Relaxed structures: amorphous Hf61Si17Nb15Ta7 oxide

A learned potential made each cell by melting and quenching, and DFT then relaxed it at 0 K.

A cell of the glass, with its volume free (Hf20Nb5O70Si5Ta3), relaxed in r2SCAN+rVV10:
103
Lattice="10.8645 0 0 0 10.8645 0 0 0 10.8645" pbc="T T T"
O 3.412 1.673 0.314
O 8.453 5.112 0.314
O 1.309 7.872 0.619
O 0.129 5.786 0.663
O 9.031 7.547 0.698
O 9.94 1.018 0.842
O 10.39 3.335 0.92
Si 10.454 10.347 0.86
O 3.724 7.632 0.961
O 1.212 10.662 1.049
Hf 1.486 1.973 1.123
Ta 5.6 8.448 1.067
O 4.402 10.099 1.067
Hf 6.105 1.877 1.212
Si 9.78 4.869 1.153
O 7.08 9.63 1.442
O 2.361 3.799 1.548
O 7.905 2.471 1.594
O 4.921 3.52 1.696
Hf 2.586 9.271 1.651
Hf 1.888 6.127 1.797
O 6.694 7.176 1.899
O 9.837 9.587 2.138
Ta 8.319 8.325 2.226
O 9.235 4.69 2.646
Nb 9.446 2.406 2.757
O 5.604 0.913 2.869
O 3.67 5.899 2.904
O 0.488 1.768 2.956
O 1.711 7.97 3.11
O 2.86 10.723 3.091
O 4.527 8.549 3.188
O 0.844 5.423 3.319
Nb 3.958 3.915 3.362
O 8.748 0.935 3.608
O 9.011 7.336 3.765
O 2.925 2.533 3.923
O 5.671 3.545 4
O 7.201 9.148 4
Hf 4.726 10.489 3.998
Hf 10.035 5.525 4.38
Hf 1.649 0.848 4.522
O 9.489 3.295 4.47
O 6.067 6.37 4.466
Ta 4.288 7.092 4.476
Si 1.359 8.267 4.716
O 0.949 9.819 4.875
O 3.833 5.122 5.122
Hf 7.89 10.791 5.089
O 8.163 5.771 5.401
Nb 7.501 7.612 5.366
O 2.805 7.868 5.425
O 3.421 0.326 5.501
Hf 6.445 4.553 5.532
O 0.303 7.206 5.451
O 5.981 0.286 5.57
O 5.397 8.26 5.819
O 0.558 1.757 5.95
O 8.744 9.215 6.019
O 10.396 4.801 6.301
Hf 9.577 2.81 6.443
O 8.872 0.857 6.58
O 5.214 3.015 6.57
O 2.781 2.712 6.777
O 7.714 3.56 6.774
Hf 4.588 1.128 6.943
Nb 3.539 4.416 6.983
O 5.432 5.298 7.079
O 2.01 5.399 7.235
O 7.37 7.455 7.196
Hf 0.216 6.349 7.373
Hf 1.347 1.635 7.933
Hf 9.49 9.963 7.874
Hf 5.743 8.339 7.98
O 0.393 10.817 7.987
O 10.179 8.107 8.148
O 4.866 10.176 8.136
O 6.352 1.515 8.166
O 10.561 2.827 8.205
Hf 6.24 3.679 8.427
O 4.027 7.269 8.379
O 7.37 9.791 8.423
O 3.235 1.115 8.568
O 4.088 4.024 8.812
O 9.735 5.805 9.014
Si 7.087 0.397 9.086
O 6.92 5.523 9.075
O 1.328 6.96 9.067
O 8.673 0.756 9.305
O 8.314 3.469 9.325
Si 8.365 5.112 9.575
Nb 2.978 7.373 9.871
O 1.009 2.025 10.05
Hf 9.787 2.261 10.012
O 2.839 9.317 10.041
Hf 4.108 10.828 9.974
O 5.714 8.309 10.087
Hf 10.532 7.563 10.233
O 10.201 9.586 10.313
O 5.758 3.077 10.362
O 6.177 0.454 10.456
Hf 3.856 3.72 10.818
O 3.002 5.599 10.765

A cell of the glass, with its volume free (Hf20Nb5O67Si6Ta), relaxed in r2SCAN+rVV10:
99
Lattice="10.7165 0 0 0 10.7165 0 0 0 10.7165" pbc="T T T"
Hf 9.988 3.434 0.103
Hf 3.62 4.485 0.068
Hf 7.711 8.877 0.324
O 9.427 10.107 0.276
O 1.298 10.318 0.614
O 0.32 1.815 0.655
Si 5.237 7.303 0.719
O 7.003 0.451 0.868
Hf 2.446 1.405 0.917
O 6.764 6.834 0.935
O 10.226 7.677 0.921
O 6.641 3.042 1.059
O 0.4 4.562 1.24
O 2.056 7.9 1.363
O 3.562 10.233 1.35
Hf 7.216 4.934 1.608
O 4.947 5.098 1.639
O 3.102 3.258 1.718
Hf 10.504 0.167 1.929
O 8.81 3.364 2.063
O 4.703 7.785 2.195
O 8.117 8.769 2.324
O 8.804 5.948 2.371
Hf 7.284 1.654 2.467
Nb 3.129 8.757 2.543
O 1.461 1.101 2.829
Ta 9.849 7.618 2.764
Hf 10.251 4.538 3.001
O 5.358 2.254 3.094
O 0.098 9.237 3.062
O 9.125 0.918 3.176
Hf 4.315 3.994 3.192
O 6.52 4.549 3.611
O 0.412 6.374 3.601
O 6.54 0.163 3.774
O 3.744 10.098 4.043
O 0.754 3.408 4.059
Si 1.451 1.971 4.242
Hf 7.334 9.079 4.201
O 2.718 7.874 4.29
O 3.242 5.121 4.367
O 3.037 2.169 4.531
O 8.598 7.454 4.452
Hf 4.762 1.056 4.573
O 7.825 2.518 4.698
O 8.975 4.787 4.803
Si 7.486 4.092 4.856
Hf 1.829 6.216 5.196
O 8.782 9.853 5.213
O 0.412 1.173 5.281
Hf 9.009 1.012 5.376
O 5.794 8.723 5.488
Hf 3.635 9.023 5.838
O 5.545 2.451 5.934
O 7.002 4.867 6.217
Hf 8.707 6.403 6.163
O 10.678 6.488 6.285
O 1.972 9.883 6.283
O 4.632 0.158 6.469
O 7.041 0.386 6.68
O 2.725 7.376 6.737
O 1.727 4.88 6.816
O 7.657 7.979 7.076
Hf 0.982 0.411 7.302
Si 5.641 1.397 7.274
Nb 6.435 9.342 7.332
O 9.635 0.935 7.387
O 1.665 2.245 7.483
Hf 5.684 4.263 7.773
O 4.316 5.685 7.76
O 4.276 2.408 7.942
O 4.737 8.651 7.968
Nb 0.545 5.434 8.094
O 9.209 5.731 8.107
O 6.698 2.451 8.199
Si 2.833 2.085 8.568
Nb 3.158 6.923 8.573
O 5.61 0.294 8.716
O 6.737 5.627 8.735
O 0.933 7.199 8.82
O 2.673 0.458 8.874
O 0.16 10.038 8.887
O 7.753 9.861 9.026
O 0.027 3.923 9.054
Nb 9.177 0.297 9.194
O 2.329 5.376 9.404
Si 8.156 5.98 9.351
O 2.815 8.596 9.653
O 5.162 3.814 9.831
O 8.378 7.507 9.789
Hf 4.188 10.09 9.896
O 8.626 1.903 9.963
O 2.523 2.816 9.994
Hf 6.227 1.947 10.179
O 4.27 6.533 10.401
Hf 0.838 8.612 10.407
O 8.428 4.887 10.549
O 4.392 1.273 10.71
O 5.625 8.771 10.691

A cell of the glass, with its volume free (Hf19Nb5O68Si5Ta3), relaxed in r2SCAN+rVV10:
100
Lattice="10.8476 0 0 0 10.8476 0 0 0 10.8476" pbc="T T T"
O 5.291 1.972 0.088
Nb 3.453 2.979 0.41
Si 10.817 3.042 0.378
O 1.549 3.203 0.364
O 10.155 4.493 0.445
O 10.801 10.728 0.39
O 7.611 3.504 0.782
O 4.225 4.491 1.108
Hf 6.954 1.665 1.239
Hf 8.269 5.272 1.225
O 7.068 7.358 1.19
O 2.399 9.966 1.214
Hf 5.104 6.337 1.349
O 7.479 10.589 1.617
O 3.061 1.577 1.678
O 10.054 6.585 1.657
O 10.414 2.231 1.819
O 4.924 8.44 1.915
O 3.068 6.795 1.953
Hf 0.65 0.033 2.276
Nb 3.052 8.682 2.461
O 6.621 5.381 2.562
Hf 6.93 9.012 2.582
O 5.556 1.573 2.752
O 1.296 4.936 2.754
Si 10.722 5.702 2.839
O 9.5 4.523 2.989
O 0.996 8.945 2.969
O 8.11 2.181 3.091
Si 9.592 2.852 3.15
O 8.688 8.408 3.423
Hf 3.575 1.283 3.541
O 3.693 10.04 3.632
O 10.105 10.621 3.644
O 4.407 5.284 3.82
O 1.589 0.89 3.86
Ta 2.613 5.878 3.874
O 0.256 6.733 4.047
O 3.086 3.204 4.091
O 6.175 10.204 4.078
O 6.106 7.495 4.239
O 3.132 7.717 4.307
Nb 10.289 8.598 4.26
Hf 6.676 1.457 4.44
O 10.344 2.56 4.502
Ta 6.444 5.636 4.492
O 6.297 3.55 4.747
Hf 4.835 8.992 5.141
O 4.784 1.721 5.287
O 8.1 5.631 5.282
Hf 0.192 0.902 5.394
Nb 4.357 3.666 5.359
O 8.151 0.486 5.508
O 2.357 5.382 5.624
O 0.239 9.721 5.728
O 9.617 7.727 5.953
O 5.313 5.388 6.137
O 3.94 10.208 6.328
O 6.526 9.354 6.542
O 1.8 1.139 6.602
Si 7.672 10.505 6.806
O 3.458 3.514 7.012
O 10.686 4.851 6.956
O 9.965 1.73 7.074
Hf 8.914 5.979 7.098
O 4.52 7.879 7.096
O 1.619 7.62 7.318
Hf 10.686 8.683 7.446
Hf 1.812 5.01 7.624
O 6.732 0.671 7.683
O 8.858 9.957 7.763
Si 3.113 7.735 7.932
O 8.554 4.156 8.014
Hf 5.078 9.956 7.977
Ta 2.715 1.818 8.102
Nb 10.128 3.187 8.105
O 7.163 6.703 8.054
O 1.251 3.145 8.165
Hf 5.429 5.703 8.209
O 4.486 1.034 8.42
O 3.377 6.176 8.44
O 6.004 3.88 8.462
O 9.881 7.165 8.472
O 0.218 10.139 8.762
O 3.204 9.047 8.927
Hf 6.125 2.054 9.094
O 0.909 5.386 9.336
O 3.519 3.223 9.425
O 6.022 9.175 9.519
O 2.161 0.887 9.593
Hf 9.32 10.718 9.81
O 10.199 2.273 9.9
Hf 7.277 7.726 9.967
O 7.707 1.163 10.118
O 5.51 6.369 10.234
Hf 1.652 9.822 10.161
O 8.511 6.079 10.298
Hf 10.574 6.501 10.354
O 8.799 8.959 10.361
O 0.985 8.008 10.475

A cell of the glass, with its volume free (Hf20Nb4O67Si6Ta2), relaxed in r2SCAN+rVV10:
99
Lattice="10.8755 0 0 0 10.8755 0 0 0 10.8755" pbc="T T T"
O 6.486 10.818 0.033
O 5.153 2.393 0.24
Nb 9.479 3.589 0.213
O 3.484 0.139 0.274
O 8.268 5.102 0.418
Hf 5.82 8.997 0.467
O 10.175 7.451 0.614
O 0.136 1.974 0.664
O 1.727 6.85 0.857
O 6.15 6.933 0.868
O 1.257 9.762 1.034
O 3.868 8.396 1.07
Ta 10.791 0.264 1.378
O 0.187 4.541 1.353
Hf 3.854 6.418 1.376
O 5.393 4.65 1.472
Hf 1.817 2.949 1.741
O 8.654 3.005 1.934
Hf 3.188 10.135 2.049
O 2.758 4.787 2.05
Hf 0.015 6.437 2.135
O 3.497 2.02 2.222
Hf 7.208 5.606 2.166
O 5.349 9.939 2.221
O 9.175 0.407 2.336
Hf 5.289 2.89 2.475
O 1.234 0.795 2.738
Si 8.387 1.76 2.934
O 9.012 6.272 2.92
O 6.762 1.456 3.072
O 2.25 8.954 3.406
O 4.213 6.512 3.454
O 6.759 7.159 3.547
O 6.919 4.265 3.589
O 1.431 6.414 3.698
O 10.609 8.188 3.692
O 1.695 3.247 3.817
O 3.826 0.27 3.978
O 4.471 3.633 4.084
Hf 2.933 4.858 4.13
Hf 5.737 10.453 4.084
O 9.18 2.096 4.275
Hf 8.671 7.862 4.325
Si 1.31 7.989 4.256
Si 5.33 7.219 4.441
Hf 2.263 1.364 4.542
O 7.628 9.605 4.456
O 5.015 8.742 4.765
Hf 7.024 4.823 5.502
O 5.541 6.223 5.673
O 6.275 0.584 5.835
O 8.307 6.519 5.765
O 1.562 7.961 5.831
O 1.63 0.069 5.946
O 8.823 4.074 5.958
O 3.388 2.215 6.054
Ta 9.647 2.419 6.117
O 2.62 5.093 6.099
O 0.629 2.754 6.168
O 9.253 8.676 6.213
O 9.285 0.542 6.263
Hf 7.837 10.147 6.465
O 6.146 3.516 6.599
Hf 5.223 1.893 6.952
O 0.097 6.184 7.039
Hf 2.203 3.31 7.325
Hf 2.173 6.732 7.308
Nb 9.46 7.049 7.338
O 6.36 9.077 7.351
O 3.688 8.065 7.535
Nb 2.168 0.008 7.754
O 8.91 2.366 7.919
O 4.055 0.315 7.989
Si 5.136 8.4 8.185
O 1.608 1.632 8.371
O 4.082 2.94 8.515
O 2.148 4.883 8.471
O 8.46 6.007 8.482
O 6.464 1.486 8.597
O 8.381 10.691 8.744
O 5.705 7.009 8.774
Si 8.062 1.475 8.935
O 9.797 8.419 8.855
O 1.378 9.719 8.908
O 1.387 7.03 9.209
O 6.159 4.517 9.598
O 4.913 9.318 9.552
Si 8.824 9.426 9.726
O 10.585 4.272 9.785
Hf 7.09 6.264 9.865
Hf 4.927 0.62 9.955
Nb 4.521 3.87 10.122
Hf 1.506 5.23 10.338
O 7.651 8.46 10.299
O 8.49 2.112 10.359
O 3.717 5.635 10.414
Hf 0.689 8.43 10.435
O 2.473 3.44 10.75
O 9.89 10.081 10.789

A cell of the glass, with its volume free (Hf19Nb5O68Si5Ta3), relaxed in r2SCAN+rVV10:
100
Lattice="10.7151 0 0 0 10.7151 0 0 0 10.7151" pbc="T T T"
O 9.316 7.617 0.081
O 4.194 4.498 0.156
Hf 4.236 6.655 0.33
O 5.873 10.356 0.378
Hf 9.842 0.293 0.543
Nb 6.518 1.394 0.688
O 8.486 1.785 0.918
O 0.442 1.698 1.05
O 4.948 2.181 1.172
Hf 8.627 3.875 1.193
Si 1.679 4.575 1.242
O 0.161 9.348 1.269
Hf 2.165 9.055 1.368
O 8.384 9.863 1.467
O 2.598 0.241 1.556
O 2.666 5.778 1.756
O 3.908 8.02 1.834
O 2.529 3.282 1.93
O 0.213 4.535 1.877
O 8.507 5.816 1.879
O 5.362 5.945 1.934
Nb 9.225 7.924 1.902
Hf 4.641 3.995 2.072
Ta 1.688 1.601 2.44
O 6.647 3.842 2.629
O 7.412 7.891 2.577
O 6.832 1.12 2.671
O 10.61 6.942 2.995
O 9.053 3.418 3.166
O 1.879 8.492 3.239
Nb 7.411 9.912 3.23
Hf 7.002 5.91 3.315
O 5.595 9.69 3.41
Hf 3.709 6.856 3.573
O 0.298 1.209 3.675
Hf 10.348 4.866 3.748
O 9.371 9.035 3.72
O 3.054 1.285 3.914
O 4.177 4.751 3.988
Si 0.863 7.654 4.143
Hf 7.46 2.527 4.163
O 8.509 0.615 4.299
O 5.627 6.945 4.426
O 1.038 3.701 4.525
O 8.808 5.989 4.519
O 1.661 6.251 4.541
Si 9.951 1.218 4.909
O 7.012 4.472 5.035
O 5.535 2.464 5.105
O 3.51 8.188 5.057
O 7.315 9.103 5.072
Hf 5.308 8.924 5.309
Nb 3.862 1.46 5.517
O 9.198 2.537 5.499
O 0.402 8.33 5.525
Hf 9.134 9.194 5.843
O 4.976 0.088 5.908
O 10.613 0.141 5.949
Hf 5.101 4.389 5.916
Hf 1.859 4.721 5.993
O 3.311 3.22 6.16
Hf 8.356 5.431 6.404
O 3.683 5.767 6.492
O 10.416 5.046 6.594
O 8.561 7.429 6.763
O 8.206 0.129 6.942
O 2.562 0.646 6.926
O 6.304 5.729 7.097
Hf 1.234 9.61 7.119
O 5.508 8.582 7.343
O 7.581 3.235 7.615
O 2.32 7.984 7.755
O 1.666 4.221 7.938
Hf 4.763 6.871 7.923
O 10.226 9.025 7.858
Ta 8.449 1.483 8.145
O 4.949 3.849 8.134
O 10.059 2.739 8.164
O 8.64 5.542 8.525
O 4.463 0.129 8.635
Si 2.922 0.595 8.586
Ta 10.553 4.441 8.692
Hf 9.118 7.628 8.782
O 0.377 6.537 8.905
Hf 6.705 4.458 8.983
O 1.768 10.263 9.002
O 3.176 6.089 9.142
Si 1.877 7.14 9.067
O 7.523 8.835 9.122
Hf 3.228 3.856 9.217
O 6.952 1.072 9.338
Nb 5.861 9.686 9.273
O 9.564 0.498 9.362
O 2.813 1.974 9.368
O 5.78 6.162 9.604
O 4.688 8.308 9.785
O 9.661 4.204 10.318
O 1.511 4.399 10.363
O 2.141 7.754 10.542
O 6.955 3.509 10.702

A cell of the glass, with its volume free (Hf20Nb5O67Si6Ta), relaxed in r2SCAN+rVV10:
99
Lattice="10.9178 0 0 0 10.9178 0 0 0 10.9178" pbc="T T T"
Nb 8.93 8.88 0.003
Hf 3.712 10.378 0.001
O 6.208 2.704 0.127
O 2.971 4.186 0.113
O 5.847 5.282 0.055
Si 6.99 4.121 0.343
O 2.296 8.835 0.267
O 10.651 4.434 0.448
Hf 7.196 0.844 0.526
Hf 4.119 2.69 0.588
O 3.725 6.732 0.602
O 0.173 0.102 0.814
Si 2.254 7.298 0.815
O 9.012 1.884 0.888
O 7.268 7.441 0.942
O 7.748 9.953 1.297
O 3.766 0.88 1.54
O 7.915 4.203 1.641
O 9.891 8.406 1.647
O 4.96 9.592 1.667
Hf 9.808 3.512 2.056
O 1.557 6.995 2.194
O 4.738 3.402 2.338
Si 0.356 0.442 2.423
O 6.544 1.105 2.361
Hf 6.586 8.555 2.383
O 0.295 2.047 2.472
O 1.579 10.529 3.026
O 9.905 10.646 3.119
Hf 4.644 0.072 3.217
O 5.162 7.33 3.211
Si 9.805 8.952 3.168
O 10.539 4.878 3.34
O 8.316 8.605 3.73
O 9.026 2.731 3.844
O 2.891 5.157 3.908
Hf 1.056 6.254 3.922
Hf 7.841 1.089 3.957
O 0.115 8.332 4.074
O 6.434 10.2 4.118
O 3.722 1.645 4.242
Hf 5.001 3.256 4.261
Nb 4.114 6.472 4.424
O 3.755 9.71 4.385
O 6.508 2.165 4.845
O 2.465 7.459 4.831
Hf 1.873 9.518 4.773
O 5.542 5.115 4.876
O 0.979 3.301 5.241
Hf 10.031 3.901 5.195
O 8.678 0.103 5.482
O 6.98 7.337 5.636
O 1.543 0.263 5.741
Hf 2.336 2.04 5.723
O 10.839 5.881 5.67
Hf 7.424 9.241 5.717
O 8.517 4.942 6.203
O 4.099 3.192 6.272
O 4.443 6.716 6.367
O 9.292 8.329 6.379
O 9.52 2.558 6.681
Hf 6.376 5.856 6.68
O 5.476 9.267 6.854
Nb 9.646 6.672 6.963
O 2.408 8.791 7.161
Hf 9.202 0.678 7.402
O 6.41 3.811 7.37
Si 4.989 2.954 7.643
O 7.715 10.212 7.567
O 2.107 2.2 7.728
Ta 4.06 8.111 7.68
O 5.237 1.351 7.789
Hf 8.375 3.685 8.044
O 0.057 0.147 8.062
O 7.988 6.301 8.054
O 0.052 7.065 8.246
Hf 5.972 10.542 8.427
O 10.192 4.655 8.453
O 5.511 6.574 8.595
O 8.068 1.825 8.653
O 4.402 3.711 8.943
O 2.968 6.976 8.865
Nb 1.468 1.116 9.017
Hf 1.336 8.444 9.16
O 4.538 9.236 9.23
O 2.197 10.285 9.284
O 7.459 8.667 9.656
O 10.91 1.973 9.948
O 7.923 4.483 9.945
Hf 7.118 6.678 9.928
O 10.519 9 9.946
Hf 3.993 5.5 9.964
Nb 10.563 5.631 10.015
O 3.005 1.368 10.248
O 8.897 10.91 10.25
O 5.652 0.211 10.364
O 9.193 6.805 10.416
O 1.176 6.72 10.559
Si 10.036 0.991 10.882
